Relaxed point defects in CFe6AlCu (F-43m)

Each is one defect in a periodic cell, named by the atoms that it adds and removes. Nearby atoms may have rearranged, and its site needn't be the most stable one. Unless it was free, the lattice is the bulk crystal's, which may come from another functional.

One interstitial H atom (Al6C6Cu6Fe36H, net moment 88.2 μB), relaxed in r2SCAN with the lattice free:
55
Lattice="3.6941 3.7446 7.3841 7.3841 -3.7446 3.6941 3.6975 7.4968 -3.6975" pbc="T T T"
C 3.701 7.495 -3.68
Cu 5.543 5.618 -1.854
Fe 3.694 1.797 -0.003
C 3.695 3.741 -0.03
Fe 5.632 3.748 -0.006
Fe 9.148 3.752 -0.005
Fe 7.39 5.547 -0.005
Fe 3.702 5.686 -0.006
Fe 5.458 7.491 -0.005
C 7.393 7.48 -0.008
Fe 3.695 -0.004 1.754
Al 1.849 1.869 1.842
Cu 5.54 1.874 1.845
Al 9.236 1.874 1.841
Fe 7.391 3.748 1.753
Al 5.545 5.617 1.84
Cu 9.238 5.618 1.842
Fe 7.386 -0.001 1.931
Fe 3.698 3.743 1.881
Fe 11.085 3.745 1.936
Fe 7.389 7.491 1.926
Fe 7.386 -1.804 3.69
Fe 5.63 -0.004 3.69
Fe 9.142 -0.005 3.686
Fe 7.388 1.797 3.691
Fe 3.696 1.908 3.688
H 3.698 3.745 3.687
Fe 5.504 3.743 3.687
C 7.415 3.741 3.69
Fe 9.336 3.744 3.691
Fe 11.088 5.551 3.687
Fe 7.39 5.686 3.683
Fe 5.634 7.493 3.68
Fe 9.143 7.489 3.683
C 11.065 7.495 3.684
Fe 7.392 9.295 3.68
Fe 7.387 -0.006 5.446
Fe 11.089 3.748 5.445
Fe 7.387 7.488 5.432
Al 5.542 1.869 5.536
Cu 9.24 1.866 5.538
Fe 3.696 3.744 5.491
Cu 5.541 5.611 5.529
Al 9.237 5.619 5.532
Cu 12.934 5.627 5.529
Fe 7.393 3.74 5.627
Fe 11.084 7.497 5.621
Fe 9.277 0 7.383
Fe 11.084 1.838 7.379
Fe 7.388 1.941 7.383
Fe 5.633 3.738 7.382
Fe 9.148 3.744 7.383
C 11.083 3.766 7.38
Fe 11.084 5.7 7.378
Al 9.235 1.87 9.228
